Relaxed surfaces of Ir3Bi2SSe (R3m)

Miller indices refer to the conventional cell with roughly a = 6.0 Å, c = 13.9 Å. A slab's termination, or an adsorbate's site, needn't be the most stable one. Unless it was free, the lattice is the bulk crystal's, which may come from another functional.

A (0001) slab (12 Bi, 18 Ir, 6 S and 6 Se atoms), relaxed in r2SCAN with the first 16 atoms held:
42
Lattice="5.9055 0 0 0 10.2286 0 0 0 28.6077" pbc="T T F"
Bi 0 3.41 11.946
Bi 2.953 8.524 11.946
S 2.953 1.705 12.615
S 0 6.819 12.615
Ir 2.953 0.019 14.164
Ir 1.493 2.548 14.164
Ir 4.413 2.548 14.164
Ir 0 5.133 14.164
Ir 1.46 7.662 14.164
Ir 4.446 7.662 14.164
Bi 0 0 14.345
Bi 2.953 5.114 14.345
Se 0 3.41 15.945
Se 2.953 8.524 15.945
Bi 2.953 1.705 16.662
Bi 0 6.819 16.662
Bi 0 0 7.377
S 0 3.599 7.913
S 2.953 8.301 7.891
Ir 0 1.789 9.37
Ir 1.532 9.315 9.411
Ir 4.374 9.315 9.411
Bi 2.953 1.809 9.724
Ir 1.415 4.233 9.654
Ir 4.49 4.233 9.654
Bi 0 6.759 9.741
Ir 2.953 6.858 9.704
Se 0 0.018 11.157
Se 2.953 5.081 11.336
S 2.953 5.114 17.306
S 0 0.01 17.435
Ir 2.953 3.413 18.782
Ir 1.475 5.937 18.802
Ir 4.43 5.937 18.802
Ir 1.502 0.885 18.943
Ir 4.404 0.885 18.943
Ir 0 8.496 18.942
Bi 0 3.582 19.629
Bi 2.953 8.245 19.726
Se 2.953 1.86 20.716
Se 0 6.689 20.704
Bi 0 10.22 21.032

A (0001) slab (6 Bi, 9 Ir, 3 S and 3 Se atoms), relaxed in r2SCAN with the first 7 atoms held:
21
Lattice="5.9055 0 0 -2.9527 5.1143 0 0 0 27.8912" pbc="T T F"
Bi 0 3.41 11.946
S 2.953 1.705 12.615
Ir 2.953 0.019 14.164
Ir 1.493 2.548 14.164
Ir 4.413 2.548 14.164
Bi 0 0 14.345
Se 0 3.41 15.945
Bi 0 0 7.266
S 0 3.41 7.702
Ir 0 1.76 9.297
Ir -1.429 4.234 9.297
Ir 1.429 4.234 9.297
Bi 2.953 1.705 9.766
Se 0 0 11.097
Bi 2.953 1.705 16.694
S 0 0 17.341
Ir 1.483 0.856 18.83
Ir 4.423 0.856 18.83
Ir 2.953 3.402 18.83
Bi 0 3.41 19.595
Se 2.953 1.705 20.66
